Relaxed crystal structures

SrW5Ge3 (P4/mmm), relaxed in r2SCAN:
{"group": "P4/mmm", "cell": {"a": 3.971, "c": 10.085}, "sites": [["Sr", "1a", 0, 0, 0], ["W", "1b", 0, 0, 0.5], ["W", "4i", 0, 0.5, 0.3015], ["Ge", "1d", 0.5, 0.5, 0.5], ["Ge", "2h", 0.5, 0.5, 0.1337]]}

SrW5Ge3 (Pmma), relaxed in r2SCAN:
{"group": "Pmma", "cell": {"a": 4.517, "b": 4.519, "c": 33.328}, "sites": [["Ge", "2e", 0.25, 0, 0.0186], ["Sr", "2f", 0.75, 0.5, 0.0554], ["Ge", "2e", 0.25, 0, 0.0924], ["Ge", "2f", 0.25, 0.5, 0.1282], ["Sr", "2e", 0.75, 0, 0.1692], ["Ge", "2f", 0.25, 0.5, 0.2017], ["Ge", "2e", 0.25, 0, 0.2457], ["Ge", "2f", 0.75, 0.5, 0.2459], ["W", "2f", 0.25, 0.5, 0.2903], ["W", "2e", 0.75, 0, 0.2871], ["W", "2e", 0.25, 0, 0.3347], ["W", "2f", 0.75, 0.5, 0.3345], ["W", "2f", 0.25, 0.5, 0.3825], ["W", "2e", 0.75, 0, 0.3821], ["W", "2e", 0.25, 0, 0.4288], ["W", "2f", 0.75, 0.5, 0.4287], ["W", "2f", 0.25, 0.5, 0.4767], ["W", "2e", 0.75, 0, 0.4764]]}

SrW5Ge3 (Pmm2), relaxed in r2SCAN:
{"group": "Pmm2", "cell": {"a": 4.521, "b": 4.519, "c": 66.295}, "sites": [["Ge", "1b", 0, 0.5, 0.0001], ["Ge", "1c", 0.5, 0, 0], ["Ge", "1a", 0, 0, 0.0222], ["Sr", "1d", 0.5, 0.5, 0.0384], ["Ge", "1a", 0, 0, 0.0592], ["Ge", "1b", 0, 0.5, 0.0769], ["Sr", "1c", 0.5, 0, 0.0953], ["Ge", "1b", 0, 0.5, 0.1138], ["Ge", "1d", 0.5, 0.5, 0.1318], ["Sr", "1a", 0, 0, 0.1504], ["Ge", "1d", 0.5, 0.5, 0.1686], ["Ge", "1c", 0.5, 0, 0.1869], ["Sr", "1b", 0, 0.5, 0.2052], ["Ge", "1c", 0.5, 0, 0.2236], ["Ge", "1a", 0, 0, 0.2417], ["Sr", "1d", 0.5, 0.5, 0.2601], ["Ge", "1a", 0, 0, 0.2784], ["Ge", "1b", 0, 0.5, 0.2967], ["Sr", "1c", 0.5, 0, 0.3149], ["Ge", "1b", 0, 0.5, 0.3335], ["Ge", "1d", 0.5, 0.5, 0.3515], ["Sr", "1a", 0, 0, 0.37], ["Ge", "1d", 0.5, 0.5, 0.3885], ["Ge", "1c", 0.5, 0, 0.4064], ["Sr", "1b", 0, 0.5, 0.4274], ["Ge", "1c", 0.5, 0, 0.4438], ["Ge", "1a", 0, 0, 0.4662], ["Ge", "1d", 0.5, 0.5, 0.466], ["W", "1b", 0, 0.5, 0.487], ["W", "1c", 0.5, 0, 0.4903], ["Ge", "1a", 0, 0, 0.5086], ["Ge", "1d", 0.5, 0.5, 0.5086], ["Ge", "1b", 0, 0.5, 0.5316], ["Ge", "1c", 0.5, 0, 0.5316], ["W", "1a", 0, 0, 0.5516], ["W", "1d", 0.5, 0.5, 0.5516], ["W", "1b", 0, 0.5, 0.5755], ["W", "1c", 0.5, 0, 0.5757], ["W", "1a", 0, 0, 0.5993], ["W", "1d", 0.5, 0.5, 0.5992], ["W", "1b", 0, 0.5, 0.6227], ["W", "1c", 0.5, 0, 0.6228], ["W", "1a", 0, 0, 0.6467], ["W", "1d", 0.5, 0.5, 0.6467], ["W", "1b", 0, 0.5, 0.6703], ["W", "1c", 0.5, 0, 0.6703], ["W", "1a", 0, 0, 0.6942], ["W", "1d", 0.5, 0.5, 0.6942], ["W", "1b", 0, 0.5, 0.7178], ["W", "1c", 0.5, 0, 0.7178], ["W", "1a", 0, 0, 0.7416], ["W", "1d", 0.5, 0.5, 0.7417], ["W", "1b", 0, 0.5, 0.7654], ["W", "1c", 0.5, 0, 0.7654], ["W", "1a", 0, 0, 0.7891], ["W", "1d", 0.5, 0.5, 0.7892], ["W", "1b", 0, 0.5, 0.813], ["W", "1c", 0.5, 0, 0.813], ["W", "1a", 0, 0, 0.8366], ["W", "1d", 0.5, 0.5, 0.8367], ["W", "1b", 0, 0.5, 0.8605], ["W", "1c", 0.5, 0, 0.8605], ["W", "1a", 0, 0, 0.884], ["W", "1d", 0.5, 0.5, 0.8842], ["W", "1b", 0, 0.5, 0.9081], ["W", "1c", 0.5, 0, 0.9081], ["W", "1a", 0, 0, 0.9314], ["W", "1d", 0.5, 0.5, 0.9316], ["W", "1b", 0, 0.5, 0.9554], ["W", "1c", 0.5, 0, 0.9554], ["W", "1a", 0, 0, 0.9777], ["W", "1d", 0.5, 0.5, 0.9794]]}

SrW5Ge3 (P-3m1), relaxed in r2SCAN:
{"group": "P-3m1", "cell": {"a": 4.493, "c": 79.683}, "sites": [["Ge", "2d", "2/3", "1/3", 0], ["Sr", "2c", 0, 0, 0.028], ["Ge", "2d", "1/3", "2/3", 0.0559], ["Ge", "2d", "2/3", "1/3", 0.0559], ["Sr", "2c", 0, 0, 0.0839], ["Ge", "2d", "1/3", "2/3", 0.112], ["Ge", "2d", "2/3", "1/3", 0.1119], ["Sr", "2c", 0, 0, 0.14], ["Ge", "2d", "1/3", "2/3", 0.1684], ["Ge", "2d", "2/3", "1/3", 0.1677], ["Sr", "2c", 0, 0, 0.1958], ["Ge", "2d", "1/3", "2/3", 0.2245], ["Ge", "2d", "2/3", "1/3", 0.2231], ["Ge", "2c", 0, 0, 0.24], ["Ge", "2d", "1/3", "2/3", 0.2573], ["Ge", "2d", "2/3", "1/3", 0.2675], ["W", "2c", 0, 0, 0.2744], ["W", "2d", "1/3", "2/3", 0.2892], ["W", "2d", "2/3", "1/3", 0.2997], ["W", "2c", 0, 0, 0.3107], ["W", "2d", "1/3", "2/3", 0.3225], ["W", "2d", "2/3", "1/3", 0.3339], ["W", "2c", 0, 0, 0.3453], ["W", "2d", "1/3", "2/3", 0.3567], ["W", "2d", "2/3", "1/3", 0.3683], ["W", "2c", 0, 0, 0.3797], ["W", "2d", "1/3", "2/3", 0.3912], ["W", "2d", "2/3", "1/3", 0.4026], ["W", "2c", 0, 0, 0.4141], ["W", "2d", "1/3", "2/3", 0.4255], ["W", "2d", "2/3", "1/3", 0.4369], ["W", "2c", 0, 0, 0.4484], ["W", "2d", "1/3", "2/3", 0.4599], ["W", "2d", "2/3", "1/3", 0.4714], ["W", "2c", 0, 0, 0.4828], ["W", "2d", "1/3", "2/3", 0.4943]]}

SrW5Ge3 (Pmma), relaxed in r2SCAN:
{"group": "Pmma", "cell": {"a": 4.502, "b": 4.498, "c": 66.833}, "sites": [["Ge", "2e", 0.25, 0, 0.0091], ["Sr", "2f", 0.75, 0.5, 0.0274], ["Ge", "2e", 0.25, 0, 0.0456], ["Ge", "2f", 0.25, 0.5, 0.0639], ["Sr", "2e", 0.75, 0, 0.0821], ["Ge", "2f", 0.25, 0.5, 0.1005], ["Ge", "2f", 0.75, 0.5, 0.1188], ["Sr", "2e", 0.25, 0, 0.1374], ["Ge", "2f", 0.75, 0.5, 0.1555], ["Ge", "2e", 0.75, 0, 0.1737], ["Sr", "2f", 0.25, 0.5, 0.1944], ["Ge", "2e", 0.75, 0, 0.2106], ["Ge", "2e", 0.25, 0, 0.2332], ["Ge", "2f", 0.75, 0.5, 0.2332], ["W", "2f", 0.25, 0.5, 0.2541], ["W", "2e", 0.75, 0, 0.2554], ["W", "2e", 0.25, 0, 0.2775], ["W", "2f", 0.75, 0.5, 0.2776], ["W", "2f", 0.25, 0.5, 0.3017], ["W", "2e", 0.75, 0, 0.3014], ["W", "2e", 0.25, 0, 0.3239], ["W", "2f", 0.75, 0.5, 0.3239], ["Ge", "2f", 0.25, 0.5, 0.3475], ["W", "2e", 0.75, 0, 0.3486], ["W", "2e", 0.25, 0, 0.3716], ["W", "2f", 0.75, 0.5, 0.3716], ["W", "2f", 0.25, 0.5, 0.3942], ["W", "2e", 0.75, 0, 0.3955], ["W", "2e", 0.25, 0, 0.4179], ["W", "2f", 0.75, 0.5, 0.4179], ["W", "2f", 0.25, 0.5, 0.4411], ["Ge", "2e", 0.75, 0, 0.442], ["W", "2e", 0.25, 0, 0.4656], ["W", "2f", 0.75, 0.5, 0.4653], ["W", "2f", 0.25, 0.5, 0.4882], ["W", "2e", 0.75, 0, 0.4877]]}

W26Ge (Im-3m), relaxed in r2SCAN:
{"group": "Im-3m", "cell": {"a": 9.496}, "sites": [["Ge", "2a", 0, 0, 0], ["W", "16f", 0.1681, 0.1681, 0.1681], ["W", "12e", 0.3323, 0, 0], ["W", "24h", 0, 0.3331, 0.3331]]}

SrW5Ge3 (P-1), relaxed in r2SCAN:
{"group": "P-1", "cell": {"a": 4.501, "b": 4.513, "c": 68.004, "alpha": 88.99, "beta": 88.51, "gamma": 89.99}, "sites": [["Ge", "2i", 0.2468, 0.0075, 0.0093], ["Sr", "2i", 0.7397, 0.504, 0.0273], ["Ge", "2i", 0.2338, 0.0036, 0.0458], ["Ge", "2i", 0.2264, 0.5083, 0.0647], ["Sr", "2i", 0.722, 0.0324, 0.0817], ["Ge", "2i", 0.2223, 0.5776, 0.1028], ["Ge", "2i", 0.2242, 0.0827, 0.1226], ["Ge", "2i", 0.7194, 0.5828, 0.123], ["Ge", "2i", 0.7274, 1.0829, 0.1424], ["Sr", "2i", 0.2919, 0.5858, 0.1651], ["Ge", "2i", 0.8146, 0.0816, 0.1812], ["Ge", "2i", 0.3201, 0.0798, 0.2008], ["Sr", "2i", 0.8377, 0.5743, 0.2208], ["Ge", "2i", 0.3516, 0.0699, 0.2372], ["Ge", "2i", 0.3413, 0.5637, 0.2589], ["Ge", "2i", 0.8466, 0.0638, 0.2589], ["W", "2i", 0.3371, 0.0578, 0.281], ["W", "2i", 0.8358, 0.5583, 0.2794], ["W", "2i", 0.3266, 0.5521, 0.3027], ["W", "2i", 0.8271, 0.0521, 0.3027], ["W", "2i", 0.3181, 0.0459, 0.3262], ["W", "2i", 0.8183, 0.546, 0.326], ["W", "2i", 0.3091, 0.5399, 0.349], ["W", "2i", 0.809, 0.0399, 0.349], ["W", "2i", 0.3, 0.0337, 0.3724], ["W", "2i", 0.8, 0.5337, 0.3723], ["W", "2i", 0.2909, 0.5276, 0.3955], ["W", "2i", 0.7909, 0.0276, 0.3955], ["W", "2i", 0.2818, 0.0214, 0.4188], ["W", "2i", 0.7818, 0.5214, 0.4187], ["W", "2i", 0.2727, 0.5153, 0.4419], ["W", "2i", 0.7727, 0.0153, 0.4419], ["W", "2i", 0.2637, 0.0092, 0.4652], ["W", "2i", 0.7637, 0.5092, 0.4652], ["W", "2i", 0.2545, 0.5031, 0.4884], ["W", "2i", 0.7545, 0.0031, 0.4884]]}

SrW5Ge3 (P-1), relaxed in r2SCAN:
{"group": "P-1", "cell": {"a": 4.49, "b": 4.499, "c": 69.21, "alpha": 90.53, "beta": 88.98, "gamma": 89.88}, "sites": [["Ge", "2i", 0.2475, 0.0051, 0.0089], ["Sr", "2i", 0.7427, 0.5034, 0.0264], ["Ge", "2i", 0.2388, 0.0032, 0.044], ["Ge", "2i", 0.2312, 0.5046, 0.0616], ["Sr", "2i", 0.7273, 0.0097, 0.0793], ["Ge", "2i", 0.2228, 0.5233, 0.0968], ["Ge", "2i", 0.7175, 0.4951, 0.1146], ["Sr", "2i", 0.2095, 0.0059, 0.1322], ["Ge", "2i", 0.6983, 0.5084, 0.1498], ["Ge", "2i", 0.6955, 0.0018, 0.1687], ["Sr", "2i", 0.1873, 0.4668, 0.1841], ["Ge", "2i", 0.668, 0.8923, 0.2047], ["Ge", "2i", 0.588, 0.3278, 0.2268], ["Ge", "2i", 0.0714, 0.6281, 0.2273], ["Ge", "2i", 0.5639, 0.211, 0.2625], ["Ge", "2i", 0.0655, 0.7207, 0.2627], ["W", "2i", 0.0589, 0.2209, 0.2838], ["W", "2i", 0.5596, 0.717, 0.2839], ["W", "2i", 0.5532, 0.2217, 0.3058], ["W", "2i", 0.0533, 0.722, 0.3059], ["W", "2i", 0.0471, 0.2253, 0.329], ["W", "2i", 0.547, 0.7254, 0.329], ["W", "2i", 0.5409, 0.2288, 0.3514], ["W", "2i", 0.0409, 0.7288, 0.3515], ["W", "2i", 0.0346, 0.232, 0.3744], ["W", "2i", 0.5346, 0.7321, 0.3744], ["W", "2i", 0.5284, 0.2353, 0.3972], ["W", "2i", 0.0283, 0.7353, 0.3972], ["W", "2i", 0.022, 0.2386, 0.4201], ["W", "2i", 0.522, 0.7386, 0.4201], ["W", "2i", 0.5158, 0.2418, 0.4429], ["W", "2i", 0.0157, 0.7418, 0.4429], ["W", "2i", 0.0095, 0.2451, 0.4657], ["W", "2i", 0.5095, 0.7451, 0.4657], ["W", "2i", 0.5032, 0.2483, 0.4886], ["W", "2i", 0.0031, 0.7483, 0.4886]]}

SrW5Ge3 (P-1), relaxed in r2SCAN:
{"group": "P-1", "cell": {"a": 6.45, "b": 4.472, "c": 48.647, "alpha": 91.66, "beta": 93.53, "gamma": 89.99}, "sites": [["Ge", "2i", 0.5695, 0.2532, 0.0102], ["Ge", "2i", 0.0887, 0.753, 0.0095], ["Sr", "2i", 0.2487, 0.2681, 0.0574], ["Sr", "2i", 0.7365, 0.7656, 0.0501], ["Ge", "2i", 0.8732, 0.2792, 0.0932], ["Ge", "2i", 0.4118, 0.7823, 0.1021], ["Ge", "2i", 0.5881, 0.2892, 0.1234], ["Ge", "2i", 0.0291, 0.7856, 0.113], ["Sr", "2i", 0.1857, 0.2969, 0.1507], ["Sr", "2i", 0.6852, 0.8076, 0.1773], ["Ge", "2i", 0.9809, 0.318, 0.204], ["Ge", "2i", 0.213, 0.8146, 0.2003], ["Ge", "2i", 0.0065, 0.3059, 0.2533], ["Ge", "2i", 0.5154, 0.3052, 0.2486], ["Ge", "2i", 0.269, -0.199, 0.2513], ["Ge", "2i", 0.7501, 0.8009, 0.2488], ["W", "2i", 0.2828, 0.4347, 0.2939], ["W", "2i", 0.7757, 0.4379, 0.294], ["W", "2i", 0.0273, -0.0688, 0.2935], ["W", "2i", 0.5305, -0.0607, 0.2939], ["W", "2i", 0.0505, 0.4499, 0.3394], ["W", "2i", 0.5505, 0.4509, 0.3397], ["W", "2i", 0.3003, -0.0495, 0.3394], ["W", "2i", 0.8004, -0.0493, 0.3395], ["W", "2i", 0.3215, 0.464, 0.3851], ["W", "2i", 0.8217, 0.4641, 0.3852], ["W", "2i", 0.0717, -0.0362, 0.3851], ["W", "2i", 0.5716, -0.0359, 0.3852], ["W", "2i", 0.093, 0.4782, 0.4312], ["W", "2i", 0.593, 0.4782, 0.4312], ["W", "2i", 0.3429, -0.0218, 0.4312], ["W", "2i", 0.843, -0.0218, 0.4311], ["W", "2i", 0.3643, 0.4927, 0.4771], ["W", "2i", 0.8643, 0.4927, 0.4771], ["W", "2i", 0.1144, -0.0073, 0.4771], ["W", "2i", 0.6144, -0.0073, 0.4771]]}

SrW5Ge3 (Pmma), relaxed in r2SCAN:
{"group": "Pmma", "cell": {"a": 4.526, "b": 4.525, "c": 66.098}, "sites": [["Ge", "2e", 0.25, 0, 0.0091], ["Sr", "2f", 0.75, 0.5, 0.0275], ["Ge", "2e", 0.25, 0, 0.0459], ["Ge", "2f", 0.25, 0.5, 0.0642], ["Sr", "2e", 0.75, 0, 0.0824], ["Ge", "2f", 0.25, 0.5, 0.101], ["Ge", "2f", 0.75, 0.5, 0.1191], ["Sr", "2e", 0.25, 0, 0.1376], ["Ge", "2f", 0.75, 0.5, 0.156], ["Ge", "2e", 0.75, 0, 0.1738], ["Sr", "2f", 0.25, 0.5, 0.1945], ["Ge", "2e", 0.75, 0, 0.2108], ["Ge", "2e", 0.25, 0, 0.233], ["Ge", "2f", 0.75, 0.5, 0.233], ["W", "2f", 0.25, 0.5, 0.2537], ["W", "2e", 0.75, 0, 0.2553], ["W", "2e", 0.25, 0, 0.2776], ["W", "2f", 0.75, 0.5, 0.2777], ["W", "2f", 0.25, 0.5, 0.3016], ["W", "2e", 0.75, 0, 0.3018], ["W", "2e", 0.25, 0, 0.325], ["W", "2f", 0.75, 0.5, 0.3251], ["W", "2f", 0.25, 0.5, 0.3491], ["W", "2e", 0.75, 0, 0.3492], ["W", "2e", 0.25, 0, 0.3728], ["W", "2f", 0.75, 0.5, 0.3728], ["W", "2f", 0.25, 0.5, 0.3968], ["W", "2e", 0.75, 0, 0.3969], ["W", "2e", 0.25, 0, 0.4203], ["W", "2f", 0.75, 0.5, 0.4203], ["W", "2f", 0.25, 0.5, 0.4439], ["W", "2e", 0.75, 0, 0.444], ["W", "2e", 0.25, 0, 0.4681], ["W", "2f", 0.75, 0.5, 0.4681], ["Ge", "2f", 0.25, 0.5, 0.4881], ["Ge", "2e", 0.75, 0, 0.488]]}

SrW5Ge3 (P21/m), relaxed in r2SCAN:
{"group": "P2_1/m", "cell": {"a": 4.529, "b": 4.523, "c": 66.95, "beta": 91.86}, "sites": [["Sr", "2e", 0.0124, 0.25, 0.0272], ["Sr", "2e", 0.4481, 0.25, 0.8636], ["Sr", "2e", 0.5347, 0.25, 0.0817], ["Sr", "2e", 0.9857, 0.25, 0.8082], ["W", "2e", 0.0057, 0.25, 0.5118], ["W", "2e", 0.0283, 0.25, 0.5588], ["W", "2e", 0.0511, 0.25, 0.6059], ["W", "2e", 0.0736, 0.25, 0.6529], ["W", "2e", 0.0958, 0.25, 0.6995], ["W", "2e", 0.4046, 0.25, 0.3006], ["W", "2e", 0.4266, 0.25, 0.3471], ["W", "2e", 0.4491, 0.25, 0.3941], ["W", "2e", 0.4716, 0.25, 0.4412], ["W", "2e", 0.4943, 0.25, 0.4882], ["W", "2e", 0.517, 0.25, 0.5352], ["W", "2e", 0.5396, 0.25, 0.5822], ["W", "2e", 0.5623, 0.25, 0.6293], ["W", "2e", 0.5849, 0.25, 0.6763], ["W", "2e", 0.6103, 0.25, 0.7236], ["W", "2e", 0.8949, 0.25, 0.2766], ["W", "2e", 0.915, 0.25, 0.3238], ["W", "2e", 0.9376, 0.25, 0.3707], ["W", "2e", 0.9603, 0.25, 0.4178], ["W", "2e", 0.983, 0.25, 0.4648], ["Ge", "2e", 0.0375, 0.25, 0.118], ["Ge", "2e", 0.063, 0.25, 0.1545], ["Ge", "2e", 0.1197, 0.25, 0.7433], ["Ge", "2e", 0.392, 0.25, 0.2584], ["Ge", "2e", 0.4536, 0.25, 0.2114], ["Ge", "2e", 0.4806, 0.25, 0.9546], ["Ge", "2e", 0.4953, 0.25, 0.9909], ["Ge", "2e", 0.5678, 0.25, 0.1732], ["Ge", "2e", 0.6342, 0.25, 0.7666], ["Ge", "2e", 0.9248, 0.25, 0.233], ["Ge", "2e", 0.9505, 0.25, 0.9001], ["Ge", "2e", 0.9728, 0.25, 0.9365]]}

SrW5Ge3 (Cmcm), relaxed in r2SCAN:
{"group": "Cmcm", "cell": {"a": 3.515, "b": 14.006, "c": 13.336}, "sites": [["Sr", "4c", 0, 0.8449, 0.25], ["W", "4a", 0, 0, 0], ["W", "8f", 0, 0.5537, 0.1451], ["W", "8f", 0, 0.1915, 0.0592], ["Ge", "4c", 0, 0.1548, 0.25], ["Ge", "8f", 0, 0.3765, 0.066]]}

SrW5Ge3 (C2/c), relaxed in r2SCAN:
{"group": "C2/c", "cell": {"a": 82.799, "b": 4.502, "c": 7.696, "beta": 92.42}, "sites": [["Sr", "8f", 0.1494, 0.2122, 0.1342], ["Sr", "8f", 0.2067, 0.2525, 0.1594], ["W", "8f", 0.0056, 0.25, 0.0859], ["W", "8f", 0.0165, 0.2499, 0.7577], ["W", "8f", 0.0278, 0.2504, 0.4297], ["W", "8f", 0.0388, 0.2499, 0.1015], ["W", "8f", 0.0499, 0.2499, 0.7732], ["W", "8f", 0.0608, 0.2484, 0.4449], ["W", "8f", 0.0723, 0.2522, 0.1171], ["W", "8f", 0.0828, 0.2515, 0.7881], ["W", "8f", 0.0941, 0.2381, 0.4603], ["W", "8f", 0.1049, 0.2737, 0.128], ["Ge", "8f", 0.115, 0.1928, 0.7848], ["Ge", "8f", 0.1251, 0.357, 0.4398], ["Ge", "8f", 0.1726, 0.2672, 0.8112], ["Ge", "8f", 0.1834, 0.2483, 0.4833], ["Ge", "8f", 0.2307, 0.2423, 0.8353], ["Ge", "8f", 0.2443, 0.4569, 0.5803]]}
